Relaxed surfaces of Ra3SrTi4O12 (I4mm)

Miller indices refer to the conventional cell with roughly a = 7.9 Å, c = 8.1 Å. A slab's termination, or an adsorbate's site, needn't be the most stable one. Unless it was free, the lattice is the bulk crystal's, which may come from another functional.

A (310) slab (60 O, 15 Ra, 5 Sr and 20 Ti atoms), relaxed in r2SCAN+rVV10 with the first 36 atoms held:
100
Lattice="8.3473 0 0 -4.1737 12.5552 0 0 0 28.5088" pbc="T T F"
Ti -2.202 8.78 12.345
O 4.335 8.757 12.299
Sr -0.15 2.511 12.363
Ra 4.166 2.511 12.363
O 0.162 8.82 12.426
Ti 1.971 8.798 12.38
O 2.162 4.387 12.988
O 6.336 4.369 12.982
O -2.011 10.663 13.016
O 2.162 10.669 12.998
Ti 1.971 0.018 13.609
O 0.162 0.063 13.587
Ra -0.02 6.278 13.618
Ra 4.154 6.278 13.618
O 0.162 12.492 13.65
Ti 1.971 12.537 13.627
O 2.162 1.886 14.239
O 6.336 1.892 14.221
O 2.162 8.168 14.248
O -2.011 8.186 14.254
O 0.162 3.735 14.811
Ti 1.971 3.758 14.856
O 4.335 3.798 14.937
Ti 6.145 3.775 14.892
Sr -0.15 10.044 14.874
Ra 4.166 10.044 14.874
O 2.163 5.641 15.527
O 6.336 5.647 15.509
O -2.011 11.902 15.493
O 2.162 11.92 15.499
Ra -0.02 1.256 16.129
Ra 4.154 1.256 16.129
Ti -2.202 7.515 16.138
O 0.162 7.596 16.098
Ti 1.971 7.551 16.12
O 4.335 7.47 16.161
O -1.376 9.234 7.765
O 1.4 9.331 7.799
O 2.06 2.113 8.102
Ra 0.063 3.841 8.538
Ra 4.089 3.803 8.581
O 4.194 9.58 8.553
Ti -2.388 10.137 8.743
Ti 2.448 10.195 8.774
O 2.251 12.056 9.139
O 6.302 5.668 9.247
O -2.102 11.966 9.162
O 2.206 5.635 9.31
Ra 0.024 7.636 9.482
Ti 1.89 1.28 9.631
O 4.459 1.349 9.764
O 0.045 1.397 9.861
Ti 6.246 1.213 9.993
Sr 4.062 7.413 10.043
O 6.401 3.134 10.258
O 2.137 3.171 10.515
O -2.02 9.408 10.452
O 2.146 9.426 10.462
O 4.36 5.042 11.042
Ti 6.21 5.11 10.975
Ra -0.06 11.355 11.033
O 0.097 4.971 11.058
Ti 1.945 4.977 11.068
Ra 4.226 11.383 11.182
O 6.345 0.674 11.745
O -2.026 6.956 11.682
O 2.178 6.982 11.716
O 2.16 0.59 11.774
O 2.189 3.221 16.699
O 6.269 3.192 16.795
O -2.004 9.327 16.796
O 2.198 9.369 16.834
Sr 3.992 4.928 17.208
Ra 0.063 4.942 17.388
O 0.153 11.231 17.413
Ti -2.148 11.298 17.44
O 4.322 11.305 17.422
Ti 1.984 11.174 17.471
O 2.188 0.58 17.961
O -2.004 6.763 18.009
O 2.171 6.815 17.991
O 6.316 0.714 18.311
Ti 6.142 2.604 18.532
O 0.089 2.35 18.64
O 4.348 2.569 18.733
Ra 4.212 8.865 18.848
Ti 1.906 2.47 18.913
Ra -0.034 8.694 19.008
O -2.059 10.76 19.24
O 2.237 10.766 19.231
O 1.948 4.322 19.369
O 6.557 4.192 19.483
Sr 0.098 0.031 19.574
Ti 6.059 5.988 19.688
Ti 2.399 6.088 19.709
O 4.232 6.177 19.79
Ra -0.1 12.548 19.944
O 1.991 1.54 20.396
O -1.499 7.121 20.672
O 1.613 7.263 20.653

A (310) slab (60 O, 15 Ra, 5 Sr and 20 Ti atoms), relaxed in r2SCAN+rVV10 with the first 36 atoms held:
100
Lattice="8.3473 0 0 -4.1737 12.5552 0 0 0 28.4909" pbc="T T F"
Ti -2.202 8.78 12.345
O 4.335 8.757 12.299
Sr -0.15 2.511 12.363
Ra 4.166 2.511 12.363
O 0.162 8.82 12.426
Ti 1.971 8.798 12.38
O 2.162 4.387 12.988
O 6.336 4.369 12.982
O -2.011 10.663 13.016
O 2.162 10.669 12.998
Ti 1.971 0.018 13.609
O 0.162 0.063 13.587
Ra -0.02 6.278 13.618
Ra 4.154 6.278 13.618
O 0.162 12.492 13.65
Ti 1.971 12.537 13.627
O 2.162 1.886 14.239
O 6.336 1.892 14.221
O 2.162 8.168 14.248
O -2.011 8.186 14.254
O 0.162 3.735 14.811
Ti 1.971 3.758 14.856
O 4.335 3.798 14.937
Ti 6.145 3.775 14.892
Sr -0.15 10.044 14.874
Ra 4.166 10.044 14.874
O 2.163 5.641 15.527
O 6.336 5.647 15.509
O -2.011 11.902 15.493
O 2.162 11.92 15.499
Ra -0.02 1.256 16.129
Ra 4.154 1.256 16.129
Ti -2.202 7.515 16.138
O 0.162 7.596 16.098
Ti 1.971 7.551 16.12
O 4.335 7.47 16.161
O 2.717 9.032 7.909
O -2.793 8.981 8.02
O 2.059 2.087 8.104
Ra 0.054 3.814 8.548
O 0.018 9.968 8.498
Ra 4.084 3.783 8.569
Ti -1.825 10.151 8.772
Ti 1.856 10.213 8.765
O 2.32 12.037 9.096
O 6.317 5.62 9.247
O -2.227 11.947 9.152
O 2.191 5.623 9.282
Ti 1.878 1.268 9.638
Sr 3.997 7.628 9.639
O 4.466 1.301 9.732
Ra 0.021 7.431 9.712
O 0.044 1.426 9.882
Ti 6.249 1.194 9.983
O 6.365 3.112 10.27
O 2.179 3.164 10.503
O -1.958 9.46 10.515
O 2.126 9.492 10.468
O 4.321 5.052 11.033
Ti 6.147 5.111 10.985
O 0.138 4.944 11.058
Ti 1.997 4.964 11.057
Ra 4.217 11.341 11.098
Ra -0.056 11.396 11.164
O 6.345 0.656 11.736
O -1.978 6.942 11.678
O 2.14 7.008 11.677
O 2.15 0.601 11.769
O 2.193 3.221 16.682
O 6.266 3.176 16.794
O -1.951 9.342 16.784
O 2.156 9.37 16.825
Ra 0.056 4.911 17.322
Sr 3.979 4.931 17.283
Ti -2.193 11.302 17.434
O 0.197 11.279 17.417
O 4.29 11.302 17.431
Ti 2.045 11.167 17.483
O 2.14 0.586 17.956
O -2.065 6.784 18.033
O 2.196 6.847 18.015
O 6.397 0.734 18.378
Ti 6.093 2.599 18.532
O 4.303 2.43 18.652
O 0.157 2.486 18.681
Ra -0.048 8.869 18.795
Ti 2.001 2.493 18.9
Ra 4.212 8.711 19.044
O 2.211 10.737 19.239
O -2.033 10.771 19.227
O 2.379 4.344 19.296
O 6.227 4.204 19.496
Sr 0.148 0.086 19.587
Ti -1.786 6.042 19.735
Ti 1.894 6.093 19.72
O 0.052 6.298 19.903
Ra -0.069 12.539 19.948
O 2.048 1.569 20.393
O 2.746 7.165 20.708
O 5.747 7.15 20.712

A (310) slab (84 O, 21 Ra, 7 Sr and 28 Ti atoms), relaxed in r2SCAN+rVV10 with the first 45 atoms held:
140
Lattice="8.3473 0 0 -4.1737 12.5552 0 0 0 33.5309" pbc="T T F"
O 2.162 1.886 14.239
O 6.336 1.892 14.221
O 2.162 8.168 14.248
O -2.011 8.186 14.254
O 0.162 3.735 14.811
Ti 1.971 3.758 14.856
O 4.335 3.798 14.937
Ti 6.145 3.775 14.892
Sr -0.15 10.044 14.874
Ra 4.166 10.044 14.874
O 2.163 5.641 15.527
O 6.336 5.647 15.509
O -2.011 11.902 15.493
O 2.162 11.92 15.499
Ra -0.02 1.256 16.129
Ra 4.154 1.256 16.129
Ti -2.202 7.515 16.138
O 0.162 7.596 16.098
Ti 1.971 7.551 16.12
O 4.335 7.47 16.161
O -2.011 9.425 16.732
O 2.162 9.419 16.75
O 6.336 3.146 16.759
O 2.163 3.164 16.765
O 0.162 11.268 17.322
Ra -0.008 5.022 17.385
Sr 4.023 5.022 17.385
Ti -2.202 11.309 17.403
Ti 1.971 11.291 17.367
O 4.335 11.331 17.448
O 2.162 0.625 18.02
O 6.336 0.619 18.038
O -2.011 6.898 18.01
O 2.163 6.88 18.004
Ti 1.971 2.493 18.649
Ti 6.145 2.529 18.631
O 4.335 2.574 18.609
Ra -0.02 8.789 18.64
Ra 4.154 8.789 18.64
O 0.162 2.448 18.672
O 2.163 4.403 19.243
O 6.336 4.397 19.261
O -2.011 10.679 19.271
O 2.163 10.697 19.276
O 4.335 6.246 19.833
O -1.402 9.243 7.734
O 1.385 9.376 7.803
O 2.063 2.13 8.089
Ra 0.054 3.836 8.521
Ra 4.109 3.802 8.57
O 4.191 9.597 8.569
Ti -2.384 10.144 8.747
Ti 2.445 10.21 8.794
O 6.296 5.677 9.232
O -2.096 11.981 9.17
O 2.255 12.062 9.168
O 2.206 5.65 9.291
Ra 0.009 7.656 9.431
Ti 1.896 1.286 9.609
O 4.458 1.367 9.776
O 0.06 1.415 9.86
Ti 6.256 1.229 10.029
Sr 4.111 7.462 10.073
O 6.404 3.156 10.241
O -1.998 9.391 10.426
O 2.138 3.194 10.514
O 2.136 9.413 10.471
O 0.108 4.985 11.033
Ti 1.959 5.01 11.019
O 4.35 5.055 11.035
Ti 6.218 5.123 10.958
Ra -0.038 11.371 11.031
Ra 4.217 11.379 11.202
O -2.01 6.926 11.684
O 2.167 6.982 11.722
O 2.155 0.613 11.791
O 6.35 0.701 11.76
Ra 4.15 2.564 12.342
O 4.376 8.777 12.282
Sr -0.055 2.596 12.375
Ti -2.149 8.791 12.392
O 0.125 8.833 12.39
Ti 1.926 8.768 12.392
O 6.366 4.317 12.994
O 2.13 4.394 13.021
O -1.981 10.634 12.985
O 2.155 10.702 12.981
O 0.149 0.062 13.593
Ti 1.987 0.078 13.582
Ra -0.026 6.247 13.576
Ra 4.165 6.245 13.605
O 0.161 12.491 13.63
Ti 1.968 12.534 13.698
Ti 1.992 6.308 19.829
Ra 4.17 0.022 19.931
Sr 8.197 0.032 19.915
Ti 6.159 6.215 19.885
O 0.173 6.305 19.904
O 6.372 1.831 20.453
O 2.164 8.114 20.512
O -2.001 8.222 20.53
O 2.142 1.903 20.552
Ti -2.219 10.051 21.12
Ra -0.036 3.738 21.17
Ra 4.18 3.739 21.153
Ti 2.004 10.079 21.177
O 4.334 10.111 21.177
O 0.196 9.994 21.268
O 6.391 5.76 21.691
O 2.078 5.695 21.805
O 2.197 11.849 21.818
O -1.978 11.9 21.86
Sr -0.118 7.48 22.174
Ra 4.242 7.434 22.399
Ti 1.977 1.123 22.485
O 0.137 1.184 22.453
O 4.349 1.262 22.451
Ti 6.228 1.251 22.506
O 6.38 3.078 22.982
O -2.014 9.322 23.017
O 2.223 9.274 23.026
O 2.139 3.246 23.36
Ti 1.939 5.126 23.528
O 4.313 4.858 23.638
O 0.138 5.088 23.751
Ra 0.02 11.376 23.891
Ti 6.115 4.994 23.97
Ra 4.174 11.189 24.054
O 2.246 0.74 24.256
O 6.299 0.707 24.276
O -2.245 6.834 24.432
O 2.394 6.693 24.495
Sr 4.259 2.567 24.596
Ti 1.911 8.492 24.695
Ti -1.754 8.598 24.719
O 0.081 8.663 24.749
Ra -0.07 2.505 24.987
O 6.176 4.038 25.434
O 2.689 9.619 25.699
O -2.473 9.811 25.68
